Relaxed structures from a DFT study of a Si vacancy near the interface of Si4O5N2 on Si(001)

They can include metastable forms and reference structures, such as a clean host or a free molecule. Learned potentials proposed many of the starting structures, and made any amorphous part.

A periodic cell (H6N22O54Si154), relaxed in r2SCAN:
236
Lattice="11.5491 0 0 0 11.5491 0 -0.5436 -0.5228 28.8671" pbc="T T T"
O 3.126 11.349 0.107
O 10.922 7.282 0.152
O 0.312 11.326 0.324
Si 4.756 11.386 0.317
Si 10.22 11.406 0.524
Si 9.308 3.816 0.571
Si 2.237 3.625 0.655
Si 4.595 8.159 0.711
Si 5.242 3.485 0.894
Si 9.472 7.437 0.988
Si 2.32 7.697 1.038
O 5.06 9.808 1.129
Si 1.778 11.396 1.085
O 5.631 7.089 1.357
Si 9.537 1.776 1.836
Si 1.855 5.589 2.016
Si 9.533 9.545 1.984
Si 5.463 1.319 2.121
Si 5.585 5.571 2.125
Si 1.842 1.864 2.21
Si 9.387 5.506 2.223
Si 1.825 9.494 2.418
Si 5.555 10.275 2.786
Si 7.567 1.651 3.275
Si 11.357 1.852 3.4
Si 11.432 5.574 3.407
Si 7.626 9.464 3.446
Si 7.471 5.539 3.532
Si 3.686 5.56 3.52
Si 11.332 9.46 3.534
Si 3.688 1.671 3.617
Si 3.656 9.468 3.86
Si 7.526 3.558 4.77
Si 11.399 3.702 4.84
Si 7.545 7.514 4.814
Si 11.362 7.489 4.825
Si 7.586 11.385 4.813
Si 11.35 11.451 4.799
Si 3.726 3.648 4.884
Si 3.675 7.434 4.962
Si 3.607 11.413 5.091
Si 5.652 3.634 6.22
Si 1.767 3.667 6.219
Si 9.447 3.668 6.175
Si 1.71 7.499 6.24
Si 5.644 7.511 6.233
Si 9.448 7.498 6.205
Si 5.652 11.388 6.223
Si 9.467 11.419 6.212
Si 1.64 11.428 6.288
Si 9.46 9.461 7.541
Si 5.627 1.73 7.597
Si 1.718 1.779 7.624
Si 9.466 1.768 7.587
Si 1.737 5.585 7.605
Si 5.65 5.577 7.578
Si 9.442 5.583 7.576
Si 1.7 9.459 7.56
Si 5.616 9.455 7.571
Si 3.679 1.727 8.925
Si 7.538 1.737 8.949
Si 3.696 5.599 8.934
Si 3.646 9.471 8.885
Si 7.541 9.466 8.923
Si 11.362 9.463 8.938
Si 11.368 1.76 8.981
Si 7.541 5.595 8.965
Si 11.361 5.584 8.966
Si -0.168 -0.181 10.334
Si 7.526 -0.181 10.328
Si 3.683 3.645 10.275
Si -0.179 3.66 10.332
Si 7.52 3.651 10.292
Si -0.17 7.555 10.291
Si 3.659 7.569 10.264
Si 7.533 7.555 10.288
Si 3.657 11.359 10.293
Si 9.428 3.615 11.64
Si 5.595 3.66 11.641
Si 5.583 7.637 11.616
Si 9.462 7.58 11.639
Si 1.768 -0.192 11.704
Si 5.564 -0.18 11.668
Si 9.455 -0.175 11.693
Si 1.773 3.627 11.656
Si 1.751 7.534 11.669
Si 9.473 5.59 12.853
Si 5.533 5.673 12.854
Si 5.56 1.734 13.027
Si 1.755 5.561 12.973
Si 1.748 1.729 13.079
Si 9.438 1.734 13.073
Si 1.806 9.439 13.089
Si 5.614 9.503 13.115
Si 9.447 9.472 13.081
Si 7.509 5.752 14.051
Si -0.218 5.414 14.253
Si 3.692 5.65 14.318
Si 7.474 1.701 14.394
Si -0.153 9.399 14.402
Si -0.187 1.684 14.451
Si 3.675 1.789 14.45
Si 3.714 9.438 14.535
Si 7.553 9.606 14.519
Si 7.317 3.836 15.294
Si -0.13 7.343 15.525
Si 7.52 7.53 15.593
Si -0.188 -0.262 15.817
Si 3.736 -0.124 15.827
Si -0.272 3.59 15.839
Si 3.608 3.786 15.756
Si 3.728 7.453 15.878
Si 7.617 -0.037 16.065
Si 9.06 3.838 16.75
Si 5.616 4.423 16.811
Si 9.48 7.068 16.769
Si 5.771 6.777 16.948
Si 1.676 6.858 16.927
Si 1.745 0.154 17.028
H 1.728 1.653 17.039
Si 1.692 4.353 17.062
Si 5.579 -0.064 17.322
N 9.284 5.411 17.401
Si 9.674 -0.059 17.48
O 8.299 2.746 17.792
O 1.356 7.822 18.228
O 5.358 10.087 18.219
N 5.649 1.32 18.442
O 6.034 3.933 18.36
N 9.766 7.615 18.411
O 10.234 1.107 18.527
O 1.964 3.69 18.547
O 6.27 6.956 18.506
O 9.463 10.218 18.469
Si 6.898 2.58 18.619
Si 9.697 5.985 18.936
Si 1.837 -0.075 19.36
O 11.129 5.418 19.446
Si 9.377 8.914 19.422
N 3.553 -0.126 19.623
O 3.401 8.644 19.562
Si 4.416 9.914 19.556
Si 1.792 8.352 19.684
Si 4.533 1.298 19.8
Si 7.13 7.033 19.88
Si 10.855 1.304 20.033
N 1.034 1.464 19.954
Si 1.909 3.016 20.024
N 7.789 8.638 20.014
N 1.171 9.969 20.046
O 7.401 2.296 20.123
N 8.476 5.89 20.105
N 3.472 2.508 20.56
O 1.344 7.079 20.677
O 7.536 -0.325 20.809
Si 0.436 5.676 20.808
O 10.361 9.001 20.765
O 5.396 9.674 20.819
O 10.575 -0.031 20.89
O 10.144 2.479 20.907
H 6.141 6.796 20.93
O 1.315 4.27 20.971
Si 7.001 9.718 21.067
Si 7.035 1.163 21.247
Si -0.118 10.18 21.167
N 5.354 1.153 21.362
Si 9.007 5.609 21.708
N 10.735 5.837 22.013
H 2.897 0.511 22.09
Si 3.856 1.619 22.07
O 8.606 4.128 22.218
Si 9.243 2.648 22.271
O 7.995 1.619 22.467
O 8.113 6.671 22.537
O 7.301 9.244 22.601
O 0.534 10.398 22.645
O 5.65 7.342 23.3
Si 7.228 7.778 23.29
O 3.865 2.107 23.628
O 10.157 2.444 23.581
H 1.217 4.683 23.712
Si 10.939 6.136 23.7
O 10.767 7.72 24.055
Si 0.988 10.896 24.145
O 3.206 8.012 24.24
H 7.051 4.393 24.331
N 0.841 5.434 24.278
O 2.488 -0.045 24.369
O 9.638 5.503 24.455
O 0.025 0.541 24.635
Si 4.698 7.46 24.601
Si 3.557 1.073 24.89
N 7.836 7.729 24.892
Si 10.469 1.665 24.959
N 0.852 9.458 25.057
N 7.109 4.944 25.176
O 4.943 0.329 25.285
Si 8.384 6.073 25.311
Si 10.883 8.74 25.32
O 4.609 6.013 25.36
Si 2.167 8.456 25.432
O 9.775 9.907 25.44
O 9.193 0.92 25.628
N 5.374 8.621 25.674
Si 1.335 5.528 25.929
O 10.993 2.77 26.004
Si 7.043 8.824 25.975
N 7.255 10.551 25.979
O 3.051 1.93 26.17
Si 5.733 5.136 26.172
O 1.786 7.061 26.159
Si 8.879 11.005 26.247
O 2.473 4.452 26.333
Si 5.908 -0.057 26.544
O 2.935 9.371 26.503
O 10.877 7.907 26.702
N 5.1 3.664 26.776
N 8.857 6.163 26.939
Si 3.409 3.304 27.006
N 0.002 5.251 26.993
Si 4.426 9.081 26.997
O 6.407 1.283 27.306
Si -0.373 3.612 27.364
Si 10.455 6.507 27.413
O 6.275 5.972 27.475
O 7.372 8.364 27.508
N 5.001 10.547 27.69
O 9.156 10.981 27.849
Si 6.074 2.76 27.941
Si 7.604 6.792 27.944
O 4.34 7.821 28.009
O 0.789 2.856 28.183
O 7.496 3.382 28.404
O 9.955 3.592 28.391
H 1.284 7.385 28.529
N 3.236 3.131 28.741

A periodic cell (H12N44O108Si307, charge +2), relaxed in HSE06:
471
Lattice="11.5491 11.5491 0 -11.5491 11.5491 0 -0.5436 -0.5228 28.8671" pbc="T T T"
O -0.586 7.158 0.105
O -8.472 11.276 0.153
O 0.535 11.327 0.171
O -0.669 18.742 0.181
O -11.285 11.334 0.343
Si -1.095 11.347 0.367
O 3.372 11.38 0.358
Si -6.864 11.118 0.49
Si 10.176 11.389 0.538
Si 2.226 3.548 0.644
Si -2.23 3.78 0.56
Si 5.008 11.356 0.637
Si 2.224 15.15 0.639
Si -2.273 15.258 0.57
O 5.274 5.991 0.719
Si 4.647 7.488 0.722
Si -7.008 8.15 0.821
Si -6.322 14.736 0.818
Si 5.249 15.212 0.818
Si -2.013 7.327 0.941
Si 2.333 7.541 1.05
Si -2.124 18.901 1.003
Si -9.822 11.361 1.091
Si 1.906 11.369 1.099
Si 2.277 19.148 1.064
O -6.714 9.692 1.367
O -5.944 7.115 1.482
Si -2.003 13.101 1.726
Si -1.751 9.473 1.801
O 5.606 8.133 1.859
Si 9.531 13.318 1.854
Si 1.824 5.492 2.049
Si 9.467 9.506 1.961
Si -6.167 12.751 1.99
Si 1.798 17.078 2.044
Si 5.492 13.26 2.07
Si -6.057 16.658 2.118
Si -2.147 5.46 2.237
Si -9.724 13.373 2.221
Si 1.82 13.4 2.209
Si -2.195 16.946 2.239
Si 5.564 17.157 2.192
Si 5.556 9.714 2.33
Si 1.883 9.429 2.357
Si 1.65 20.971 2.358
Si -4.014 12.083 2.74
Si -3.631 9.733 3.105
Si 7.562 13.307 3.289
Si -0.201 1.86 3.421
Si -0.123 5.532 3.435
Si -0.244 13.374 3.382
Si -0.161 17.084 3.43
Si 3.664 5.519 3.541
Si -4.059 5.635 3.528
Si -0.124 9.445 3.536
Si 7.604 9.582 3.458
Si -4.127 16.876 3.534
Si 3.637 17.081 3.533
Si -0.336 20.999 3.549
Si -7.834 13.238 3.583
Si 3.698 13.299 3.597
Si 3.713 9.561 3.762
Si -8.242 9.477 3.925
Si -4.003 7.747 4.681
Si -4.05 19.023 4.745
Si -0.162 7.485 4.806
Si -0.182 11.461 4.78
Si 7.578 11.479 4.826
Si 11.337 11.454 4.788
Si 7.534 15.206 4.809
Si -0.224 19.029 4.815
Si -0.153 3.694 4.881
Si 3.716 7.498 4.884
Si -7.806 15.191 4.937
Si -0.193 15.227 4.861
Si 3.707 15.216 4.937
Si 3.719 19.001 4.908
Si -7.85 11.449 5.029
Si 3.655 11.472 5.032
Si -4.009 12.511 5.018
Si -4.028 15.014 5.125
Si -2.099 7.631 6.136
Si -2.101 3.721 6.205
Si 1.774 3.67 6.24
Si 1.757 7.536 6.196
Si 5.641 7.553 6.214
Si -5.865 7.652 6.174
Si -9.884 11.41 6.227
Si 1.68 11.456 6.245
Si 5.658 11.451 6.228
Si 9.465 11.476 6.213
Si -5.86 11.572 6.236
Si -2.099 11.593 6.153
Si 1.739 15.229 6.232
Si 5.653 15.251 6.237
Si -2.145 19.077 6.176
Si 1.698 19.113 6.199
Si -2.047 15.292 6.329
Si -5.965 15.268 6.39
Si -5.876 5.682 7.536
Si -2.129 5.686 7.529
Si 1.721 9.495 7.525
Si 9.441 9.502 7.515
Si -5.889 9.581 7.533
Si -2.126 9.593 7.478
Si -2.088 1.814 7.603
Si 1.741 1.77 7.609
Si 1.758 5.63 7.583
Si 5.616 5.689 7.647
Si 5.622 9.504 7.553
Si 1.737 13.34 7.626
Si 5.637 13.339 7.607
Si -2.094 17.235 7.635
Si 1.755 17.181 7.575
Si 1.711 21.042 7.552
Si -5.987 13.359 7.724
Si -2.02 13.376 7.681
Si -4.004 5.667 8.946
Si -0.189 5.669 8.915
Si -7.877 9.545 8.854
Si -3.996 9.534 8.918
Si -0.193 9.548 8.876
Si 3.653 9.518 8.873
Si 7.539 9.511 8.918
Si 3.693 13.323 8.928
Si 3.716 17.222 8.9
Si -0.195 21.06 8.915
Si -0.172 1.782 8.962
Si 3.67 5.67 8.976
Si -7.92 13.318 9.008
Si -4.002 13.328 8.977
Si -0.123 13.346 9.035
Si 7.54 13.329 8.96
Si -4.013 17.205 8.995
Si -0.156 17.226 8.975
Si -7.871 7.636 10.238
Si -0.178 7.636 10.248
Si -0.17 -0.144 10.329
Si -4.021 3.713 10.273
Si -0.166 3.721 10.279
Si 3.665 3.711 10.306
Si -4.009 7.616 10.277
Si 3.647 7.64 10.283
Si 7.534 7.615 10.305
Si -7.9 11.386 10.324
Si -4.015 11.415 10.349
Si -0.147 11.4 10.349
Si 3.669 11.402 10.289
Si 7.529 11.408 10.331
Si -4.02 15.252 10.305
Si -0.142 15.282 10.331
Si 3.701 15.259 10.251
Si -0.153 19.178 10.303
Si -2.102 3.665 11.605
Si -2.078 7.636 11.62
Si -5.957 7.689 11.604
Si 5.581 7.69 11.623
Si -2.096 15.218 11.631
Si -5.951 15.251 11.645
Si 5.607 15.261 11.624
Si -2.079 19.184 11.643
Si 1.754 3.693 11.658
Si 1.73 7.605 11.66
Si -9.793 11.387 11.714
Si -5.98 11.406 11.68
Si -2.078 11.414 11.7
Si 1.787 11.394 11.709
Si 5.571 11.408 11.669
Si 9.458 11.413 11.692
Si 1.803 15.243 11.652
Si 1.773 19.15 11.661
Si -2.055 5.637 12.826
Si -6.005 5.72 12.838
Si 5.539 5.718 12.848
Si -2.058 17.189 12.848
Si 1.745 5.627 12.967
Si -5.982 13.327 13.028
Si 5.57 13.332 13.014
Si 1.777 17.173 12.967
Si -2.101 1.786 13.053
Si 1.743 1.778 13.066
Si -9.741 9.48 13.105
Si -5.928 9.54 13.12
Si -2.094 9.512 13.082
Si 1.808 9.486 13.101
Si 5.618 9.548 13.125
Si 9.452 9.517 13.089
Si -2.093 13.332 13.065
Si 1.763 13.33 13.065
Si -4.023 5.794 14.021
Si -4.03 17.344 14.035
Si -0.199 17.009 14.246
Si -0.216 5.462 14.251
Si 3.692 5.697 14.301
Si 3.711 17.247 14.31
Si -0.184 1.725 14.442
Si -0.149 9.441 14.408
Si -4.061 13.289 14.382
Si -0.17 13.279 14.444
Si 7.485 13.295 14.376
Si -7.876 13.38 14.438
Si 3.685 13.381 14.44
Si -0.151 20.98 14.411
Si -7.829 9.475 14.537
Si 3.718 9.475 14.54
Si -3.988 9.64 14.517
Si 7.557 9.647 14.524
Si -4.219 3.882 15.272
Si -4.219 15.427 15.276
Si -0.121 7.382 15.53
Si -0.122 18.924 15.535
Si -4.013 7.556 15.574
Si 7.529 7.56 15.582
Si 3.606 3.831 15.735
Si 3.613 15.378 15.741
Si -0.267 3.632 15.829
Si -11.737 11.329 15.81
Si -0.183 11.335 15.812
Si -7.817 11.468 15.816
Si 3.735 11.469 15.821
Si -0.26 15.184 15.831
Si -7.802 7.486 15.876
Si 3.742 7.482 15.871
Si -3.929 11.549 16.058
Si 7.616 11.561 16.059
Si -2.486 3.872 16.74
Si -2.486 15.42 16.742
Si -2.062 7.092 16.765
Si -5.927 16.004 16.786
Si 5.625 16.008 16.788
Si -2.069 18.635 16.767
Si -5.757 6.807 16.939
Si 5.784 6.805 16.941
Si 1.693 6.887 16.921
Si 1.696 18.432 16.923
Si -9.805 11.751 17.017
Si 1.747 11.755 17.024
H -9.827 13.25 17.005
H 1.724 13.254 17.012
Si 1.702 4.383 17.058
Si 1.706 15.932 17.064
Si -5.977 11.517 17.311
Si 5.571 11.532 17.322
N -2.253 5.439 17.398
N -2.265 16.985 17.408
Si -1.873 11.518 17.476
Si 9.671 11.522 17.473
O -3.258 2.769 17.76
O -3.256 14.311 17.757
O 1.387 7.852 18.22
O -6.195 10.119 18.2
O 5.359 10.136 18.214
O 1.385 19.386 18.227
O -5.514 15.499 18.326
O 6.041 15.512 18.33
N -1.784 7.642 18.401
O -2.084 10.236 18.444
O 9.45 10.242 18.442
N -5.906 12.899 18.422
N 5.637 12.914 18.434
N -1.804 19.194 18.401
O -1.311 1.121 18.531
O 1.989 3.707 18.533
O -5.241 6.983 18.488
O 6.283 6.987 18.495
O -1.312 12.665 18.536
O 1.984 15.269 18.547
Si -4.652 14.149 18.595
Si 6.896 14.158 18.602
Si -1.839 6.017 18.933
Si -1.865 17.571 18.944
O -0.405 5.458 19.436
Si -2.162 8.944 19.412
Si -9.705 11.501 19.352
Si 1.845 11.51 19.36
Si -2.181 20.497 19.409
Si -7.124 9.943 19.546
O -0.435 17.014 19.457
O -8.134 8.671 19.563
O 3.42 8.684 19.556
Si 4.425 9.959 19.555
N -7.99 11.448 19.603
N 3.558 11.464 19.615
Si 1.816 8.383 19.678
Si 1.81 19.924 19.682
Si -7.011 12.871 19.787
Si 4.531 12.889 19.801
N 1.046 1.49 19.937
Si -4.396 7.061 19.872
N 1.043 13.047 19.943
Si -4.423 18.626 19.879
Si -0.678 1.32 20.032
Si 1.927 3.039 20.014
N -3.743 8.666 20.014
N 7.787 8.677 20.016
N -10.361 9.993 20.037
N 1.194 9.999 20.047
Si -0.68 12.869 20.037
Si 1.914 14.601 20.029
N -3.051 5.922 20.109
O -4.147 13.854 20.093
O 7.404 13.862 20.099
N -3.082 17.486 20.118
N -8.069 14.066 20.568
N 3.469 14.082 20.586
O 1.366 7.108 20.663
O -1.168 9.031 20.742
O 1.345 18.661 20.677
O -1.182 20.579 20.734
Si 0.459 5.707 20.791
O -6.137 9.705 20.801
O 5.402 9.719 20.818
O -3.993 11.239 20.828
O 7.545 11.248 20.837
Si 0.428 17.266 20.812
O -1.396 2.483 20.909
O 1.336 4.302 20.948
H -5.395 6.824 20.916
H 6.125 6.851 20.925
O -0.927 11.542 20.913
O 10.614 11.538 20.898
O -1.404 14.037 20.9
O 1.305 15.857 20.962
Si -4.538 9.736 21.069
Si 7.003 9.745 21.082
Si -0.093 10.19 21.175
Si -4.506 12.73 21.227
Si 7.038 12.741 21.236
Si -0.103 21.735 21.159
N -6.185 12.707 21.334
N 5.359 12.731 21.348
Si -2.518 5.634 21.709
Si -2.557 17.196 21.72
N -0.785 5.858 22.004
N -0.825 17.434 22.02
H -8.652 12.049 22.074
H 2.899 12.066 22.095
Si -7.677 13.143 22.065
Si 3.869 13.165 22.085
O -2.903 4.15 22.214
O -2.925 15.701 22.204
Si -2.296 2.66 22.267
Si -2.304 14.217 22.258
O -3.565 13.208 22.449
O -3.435 6.674 22.545
O 7.981 13.214 22.456
O -4.253 9.244 22.6
O 7.293 9.251 22.611
O -3.484 18.225 22.562
O -11.02 10.342 22.653
O 0.541 10.348 22.672
O -5.909 7.369 23.319
Si -4.327 7.783 23.29
Si 7.199 7.799 23.321
O 5.613 7.419 23.384
O -1.399 2.419 23.582
O -7.608 13.557 23.644
O -1.392 13.988 23.566
H 1.331 4.751 23.663
Si -0.565 6.129 23.689
O 3.932 13.584 23.665
H 1.2 16.243 23.704
Si -0.632 17.691 23.712
O -0.717 7.711 24.046
Si -10.573 10.852 24.147
O -0.798 19.259 24.118
Si 0.995 10.87 24.164
H -4.497 4.375 24.291
N 0.881 5.417 24.275
O -8.344 8.001 24.287
H -4.491 15.905 24.324
N 0.806 16.965 24.289
O -1.879 5.513 24.436
O 3.216 8.075 24.367
O -9.075 11.464 24.357
O 2.489 11.484 24.385
O -1.941 17.051 24.441
O 0.005 0.495 24.623
Si -6.852 7.449 24.626
O 0.023 12.071 24.621
Si 4.691 7.487 24.71
Si -1.098 1.618 24.945
N -3.725 7.705 24.897
Si -7.986 12.546 24.9
Si 3.566 12.577 24.929
Si -1.101 13.178 24.926
N -3.748 19.273 24.929
N -4.428 4.918 25.14
N 0.873 9.466 25.139
N 0.853 20.985 25.101
N -4.457 16.471 25.159
Si -3.157 6.052 25.272
Si -0.646 8.719 25.312
O 4.62 17.531 25.343
Si -3.19 17.611 25.305
O 4.591 5.995 25.379
O -1.792 9.854 25.356
O -6.668 11.748 25.406
O 4.888 11.789 25.432
Si -0.664 20.265 25.384
O 9.769 9.871 25.523
O -2.394 12.413 25.537
Si 2.165 19.977 25.479
Si 2.182 8.473 25.57
O 9.17 12.427 25.606
N -6.181 8.556 25.757
Si 1.363 5.5 25.928
N 5.352 8.581 25.863
Si 1.305 17.048 25.932
O -0.581 2.7 26.016
Si -4.508 8.763 26.016
N -4.305 10.484 26.045
N 7.236 10.525 26.039
O -0.61 14.256 26.017
Si -5.8 5.111 26.136
Si 7.032 8.801 26.052
O -8.507 13.457 26.134
O 1.787 7.034 26.209
Si -2.667 10.954 26.174
O 3.039 13.474 26.176
Si -5.825 16.657 26.158
O 1.758 18.575 26.179
Si 8.858 10.988 26.272
O 2.464 15.991 26.313
O 2.492 4.433 26.392
O -8.609 9.296 26.581
Si -5.675 11.379 26.646
O -0.691 7.875 26.69
O 2.934 9.313 26.718
Si 5.892 11.435 26.666
N 5.103 15.192 26.74
N -6.445 15.176 26.788
O -0.669 19.42 26.764
N 0.003 5.197 26.942
N -2.685 6.107 26.904
N -2.694 17.665 26.933
Si -8.139 14.793 27.005
Si 3.403 14.853 26.978
N -0.021 16.745 27.008
Si -7.126 8.99 27.091
Si 4.437 9.052 27.223
Si -0.38 3.573 27.344
O -5.13 12.752 27.314
Si -1.084 6.448 27.358
O 6.378 12.812 27.377
Si -0.399 15.101 27.363
O -5.267 17.531 27.42
Si -1.109 18.006 27.432
O -5.258 5.915 27.462
O -4.149 8.296 27.539
O 7.444 8.338 27.563
O -2.243 10.93 27.744
N -6.545 10.429 27.848
Si -3.921 6.72 27.921
N 5.096 10.498 27.904
O 9.118 11.025 27.88
Si -5.47 14.237 27.897
Si 6.084 14.322 27.91
Si -3.937 18.299 27.933
O -7.222 7.745 28.117
O 0.775 2.828 28.183
O 0.791 14.374 28.171
O 4.381 7.839 28.274
O -4.04 3.355 28.404
O -1.584 3.581 28.397
O -4.084 14.885 28.422
O -1.601 15.017 28.42
H 1.284 7.227 28.551
H 1.245 18.856 28.56
N -8.325 14.498 28.736
N 3.225 14.742 28.731
